Relaxed point defects in ScTi8B18 (P6/mmm)

Each is one defect in a periodic cell, named by the atoms that it adds and removes. Nearby atoms may have rearranged, and its site needn't be the most stable one. Unless it was free, the lattice is the bulk crystal's, which may come from another functional.

One interstitial O atom (B54OSc3Ti24), relaxed in r2SCAN with the lattice free:
82
Lattice="9.1357 0.0025 0.0055 4.5657 -7.913 0.0055 -0.0058 0.0034 -9.8589" pbc="T T T"
O 12.071 -6.971 -9.443
B 6.12 -7.02 -8.194
B 9.131 -7.029 -8.202
B 7.617 -6.151 -8.202
B 4.573 -4.386 -8.204
B 7.612 -4.397 -8.21
B 10.651 -4.396 -8.202
B 3.045 -3.514 -8.222
B 6.087 -3.516 -8.203
B 9.134 -3.524 -8.202
B 3.048 -1.762 -8.217
B 6.083 -1.77 -8.204
B 9.138 -1.793 -8.194
B 1.546 -0.895 -8.212
B 4.564 -0.883 -8.222
B 4.655 -6.094 -8.059
B 7.603 -0.988 -8.059
B 12.177 -7.032 -8.037
B 10.56 -6.099 -8.012
Ti 6.111 -5.255 -6.553
Ti 3.038 -5.248 -6.571
Ti 1.532 -2.654 -6.573
Ti 7.604 -2.668 -6.553
Ti 4.566 -2.638 -6.575
Sc 0.021 -0.014 -6.565
Ti 3.063 -0.002 -6.573
Ti 6.062 -0.01 -6.571
Ti 9.112 -5.263 -6.539
B 6.113 -7.02 -4.93
B 9.129 -7.03 -4.929
B 12.159 -7.022 -4.946
B 7.614 -6.155 -4.917
B 10.65 -6.151 -4.926
B 4.568 -6.13 -4.93
B 4.569 -4.39 -4.936
B 7.612 -4.397 -4.919
B 10.651 -4.394 -4.929
B 3.045 -3.514 -4.939
B 6.084 -3.515 -4.921
B 9.135 -3.52 -4.917
B 3.05 -1.763 -4.933
B 6.085 -1.765 -4.936
B 9.135 -1.787 -4.93
B 1.549 -0.896 -4.937
B 4.564 -0.883 -4.939
B 7.591 -0.894 -4.93
Ti 3.036 -5.255 -3.326
Ti 6.098 -5.263 -3.288
Ti 9.13 -5.273 -3.288
Ti 7.605 -2.653 -3.288
Ti 4.566 -2.638 -3.31
Ti 10.661 -2.648 -3.301
Sc 0.011 -0.008 -3.317
Ti 3.057 0.001 -3.306
Ti 6.067 -0.004 -3.326
B 12.151 -7.017 -1.849
B 6.11 -7.022 -1.662
B 9.125 -7.033 -1.665
B 4.563 -6.127 -1.693
B 10.644 -6.148 -1.698
B 4.567 -4.382 -1.676
B 10.651 -4.389 -1.665
B 3.044 -3.5 -1.69
B 6.089 -3.518 -1.652
B 3.041 -1.758 -1.671
B 6.077 -1.767 -1.676
B 9.134 -1.783 -1.662
B 1.543 -0.893 -1.675
B 4.551 -0.889 -1.69
B 7.586 -0.892 -1.693
B 7.614 -6.152 -1.646
B 7.613 -4.398 -1.643
B 9.133 -3.521 -1.646
Ti 3.058 -5.14 -0.071
Ti 5.978 -0.081 -0.071
Ti 6.09 -5.264 0.001
Ti 9.139 -5.279 0.005
Ti 1.53 -2.65 -0.006
Ti 4.568 -2.639 -0.01
Ti 7.602 -2.645 0.001
Sc 0.04 -0.025 -0.016
Ti 3.058 -0.003 -0.006
